Relaxed surfaces of AgZn2BSe4 (I-42m)

Miller indices refer to the conventional cell with roughly a = 5.7 Å, c = 10.4 Å. A slab's termination, or an adsorbate's site, needn't be the most stable one. Unless it was free, the lattice is the bulk crystal's, which may come from another functional.

A (102) slab (9 Ag, 9 B, 36 Se and 18 Zn atoms), relaxed in r2SCAN with the first 24 atoms held:
72
Lattice="5.7264 0 0 0 15.3518 0 0 0 30.0774" pbc="T T F"
Se 1.667 8.852 12.92
Se 1.197 12.79 13.031
Zn 0 2.97 13.132
Ag 0 6.808 13.132
Zn 0 10.646 13.132
B 0 14.484 13.132
Se 1.197 0.826 13.233
Se 1.667 4.763 13.344
Se 4.53 14.392 14.827
Se 4.06 2.978 14.938
Zn 2.863 0.834 15.039
B 2.863 4.672 15.039
Zn 2.863 8.51 15.039
Ag 2.863 12.348 15.039
Se 4.06 6.366 15.14
Se 4.53 10.303 15.251
Se 1.667 4.58 16.733
Se 1.197 8.518 16.844
Ag 0 2.536 16.945
Zn 0 6.374 16.945
B 0 10.212 16.945
Zn 0 14.05 16.945
Se 1.197 11.906 17.046
Se 1.667 0.491 17.157
Se 4.653 7.646 7.001
Se 3.996 11.557 7.05
Se 4.174 14.79 7.443
Se 4.673 3.366 7.533
Ag 3.289 5.601 7.757
Zn 3.339 9.367 7.883
B 3.223 13.112 7.915
Zn 3.247 1.586 8.12
Zn 5.593 7.179 9.147
Ag 5.613 10.976 9.099
Se 1.675 13.028 9.144
Se 1.196 1.671 9.299
B 0.006 3.419 9.267
Se 1.219 5.104 9.323
Zn 0.069 14.889 9.322
Se 1.626 9.001 9.539
Se 4.564 3.369 11.01
Se 4.063 7.251 11.128
Ag 2.936 1.292 11.247
Zn 2.824 5.13 11.19
B 2.84 8.93 11.221
Se 4.081 10.615 11.285
Zn 2.887 12.738 11.294
Se 4.537 14.554 11.422
Se 4.537 10.141 18.655
Ag 2.936 8.051 18.831
Zn 2.887 11.957 18.784
Se 4.081 14.08 18.792
B 2.84 0.414 18.857
Se 4.063 2.093 18.949
Zn 2.824 4.213 18.888
Se 4.564 5.975 19.068
Se 1.626 0.342 20.538
Se 1.219 4.24 20.755
B 0.006 5.925 20.81
Se 1.196 7.673 20.779
Zn 0.069 9.806 20.756
Zn 5.593 2.164 20.93
Se 1.675 11.668 20.934
Ag 5.613 13.72 20.978
Zn 3.247 7.758 21.957
B 3.223 11.583 22.163
Zn 3.339 15.329 22.194
Ag 3.289 3.743 22.321
Se 4.673 5.977 22.545
Se 4.174 9.905 22.635
Se 3.996 13.139 23.028
Se 4.653 1.698 23.076
